Relaxed surfaces of ZnGeAs2 (I-42d)

Miller indices refer to the conventional cell with roughly a = 5.7 Å, c = 11.1 Å. A slab's termination, or an adsorbate's site, needn't be the most stable one. Unless it was free, the lattice is the bulk crystal's, which may come from another functional.

A (001) slab (24 As, 12 Ge and 12 Zn atoms), relaxed in r2SCAN+rVV10:
48
Lattice="5.6489 0 0 0 11.2977 0 0 0 30.6811" pbc="T T F"
As 1.863 3.614 6.847
As 3.747 1.949 6.866
Ge 5.639 2.785 8.288
Zn 2.518 5.169 8.542
Zn 3.148 0.372 8.564
Ge 0.733 9.123 8.559
As 1.314 7.014 9.605
As 4.299 9.847 9.711
As 1.292 1.348 9.794
As 4.337 4.228 9.79
Zn 2.784 8.445 11.044
Zn 2.783 2.82 11.102
Ge 5.623 5.698 11.185
Ge 5.568 11.285 11.228
As 1.387 4.25 12.538
As 4.175 7.098 12.543
As 1.391 9.855 12.532
As 4.158 1.424 12.577
Zn 5.609 2.833 13.93
Ge 2.788 5.653 13.944
Zn 5.614 8.483 13.945
Ge 2.768 11.287 13.958
As 1.348 1.412 15.341
As 4.2 4.24 15.336
As 1.369 7.061 15.341
As 4.2 9.883 15.345
Ge 2.768 2.835 16.723
Zn 5.614 5.639 16.736
Ge 2.788 8.469 16.738
Zn 5.609 11.289 16.751
As 4.158 1.401 18.104
As 1.391 4.268 18.149
As 4.175 7.024 18.138
As 1.387 9.872 18.143
Ge 5.568 2.838 19.453
Ge 5.623 8.424 19.497
Zn 2.783 0.004 19.58
Zn 2.784 5.678 19.637
As 1.292 1.477 20.887
As 4.337 9.894 20.891
As 4.299 4.275 20.971
As 1.314 7.108 21.076
Zn 3.148 2.452 22.117
Ge 0.733 4.999 22.122
Zn 2.518 8.953 22.139
Ge 5.639 0.04 22.393
As 3.747 0.875 23.815
As 1.863 10.508 23.834

A (211) slab (40 As, 20 Ge and 20 Zn atoms), relaxed in r2SCAN+rVV10 with the first 30 atoms held:
80
Lattice="10.5316 0 0 0.1461 13.7244 0 0 0 26.2596" pbc="T T F"
Zn 6.06 4.586 10.977
Zn 6.133 11.448 10.977
As 6.765 0.014 11.283
As 6.838 6.876 11.283
Ge 2.309 5.732 11.593
Ge 2.382 12.594 11.593
As 3.011 1.157 11.898
As 3.084 8.019 11.898
Ge 9.017 0.016 12.209
Ge 9.09 6.878 12.209
As 9.789 2.303 12.519
As 9.863 9.166 12.519
Zn 5.266 1.163 12.825
Zn 5.339 8.025 12.825
As 6.043 3.453 13.136
As 6.116 10.315 13.136
Zn 1.515 2.309 13.441
Zn 1.588 9.171 13.441
As 2.294 4.599 13.747
As 2.367 11.461 13.747
Ge 8.296 3.455 14.057
Ge 8.369 10.318 14.057
As 9.07 5.743 14.362
As 9.144 12.605 14.362
Ge 4.545 4.602 14.673
Ge 4.618 11.464 14.673
As 5.245 0.027 14.982
As 5.318 6.889 14.982
Zn 0.794 5.748 15.289
Zn 0.867 12.61 15.289
As 0.804 11.194 7.197
Ge 8.373 4.268 7.349
As 8.304 0.223 7.398
As 8.298 6.742 7.375
Ge 8.982 11.703 7.838
As 4.279 1.101 7.99
As 4.733 8.296 7.999
Zn 2.797 12.857 8.247
As 0.802 2.489 8.456
Zn 4.084 6.148 8.621
Zn 10.282 7.149 8.684
Zn 10.408 0.323 8.773
As 0.932 9.284 8.771
Ge 6.597 1.002 9.041
Ge 6.979 7.935 9.048
As 7.374 3.345 9.355
As 7.711 10.307 9.39
Ge 2.854 2.152 9.651
Ge 3.175 9.158 9.74
As 3.866 11.469 9.989
As 3.76 4.421 10.138
Zn 9.786 3.263 10.219
Zn 9.924 10.252 10.421
As 10.57 5.681 10.635
As 10.657 12.582 10.71
As 1.493 8.08 15.512
As 1.584 1.156 15.63
Zn 7.576 6.839 16.02
Zn 7.575 13.623 15.953
As 8.255 2.219 16.151
As 8.413 9.177 16.262
Ge 3.671 7.979 16.511
Ge 3.86 1.129 16.642
As 4.524 10.266 16.819
As 4.617 3.513 16.872
Ge 0.2 9.337 17.161
Ge 10.413 1.867 17.262
Zn 6.876 10.688 17.312
Zn 7.034 3.917 17.35
As 0.723 4.228 17.416
As 0.736 11.738 17.588
Zn 2.956 4.961 17.894
Zn 3.184 11.987 17.958
As 7.149 12.837 18.243
Ge 9.872 5.915 18.292
As 7.536 6.014 18.388
As 4.601 0.022 18.743
As 3.116 7.19 18.792
Ge 9.714 13.429 18.938
As 0.698 7.792 19.089

A (110) slab (20 As, 10 Ge and 10 Zn atoms), relaxed in r2SCAN+rVV10 with the first 16 atoms held:
40
Lattice="6.8626 0 0 -2.2128 6.4961 0 0 0 31.9197" pbc="T T F"
Ge 0 0 12.964
As 0.027 2.434 12.967
Zn 2.325 3.248 12.964
As 2.354 5.686 12.962
Zn 3.431 0 14.961
As 3.461 2.438 14.964
Ge -1.106 3.248 14.961
As -1.08 5.682 14.959
Zn 0 0 16.958
As 0.03 2.438 16.956
Ge 2.325 3.248 16.958
As 2.351 5.682 16.961
Ge 3.431 0 18.956
As 3.458 2.434 18.953
Zn -1.106 3.248 18.956
As -1.077 5.686 18.958
As -1.241 5.761 6.599
As 3.334 2.592 6.861
Zn 3.04 0.199 7.41
Ge 5.476 3.587 7.414
Zn -2.158 6.405 8.832
As 0.009 2.383 8.95
Ge 2.287 3.263 8.951
As 2.358 5.7 8.984
As -1.074 5.697 10.944
Ge 3.438 0.018 10.981
As 3.432 2.451 10.959
Zn 5.733 3.244 10.978
Ge 0.007 0.018 20.939
Zn 2.302 3.244 20.942
As 0.001 2.451 20.961
As 2.357 5.697 20.976
As -1.074 5.7 22.935
As 3.44 2.383 22.969
Ge 5.718 3.263 22.969
Zn 1.274 6.405 23.088
Zn 6.471 0.199 24.51
Ge 2.045 3.587 24.506
As -0.097 2.592 25.059
As 2.191 5.761 25.321
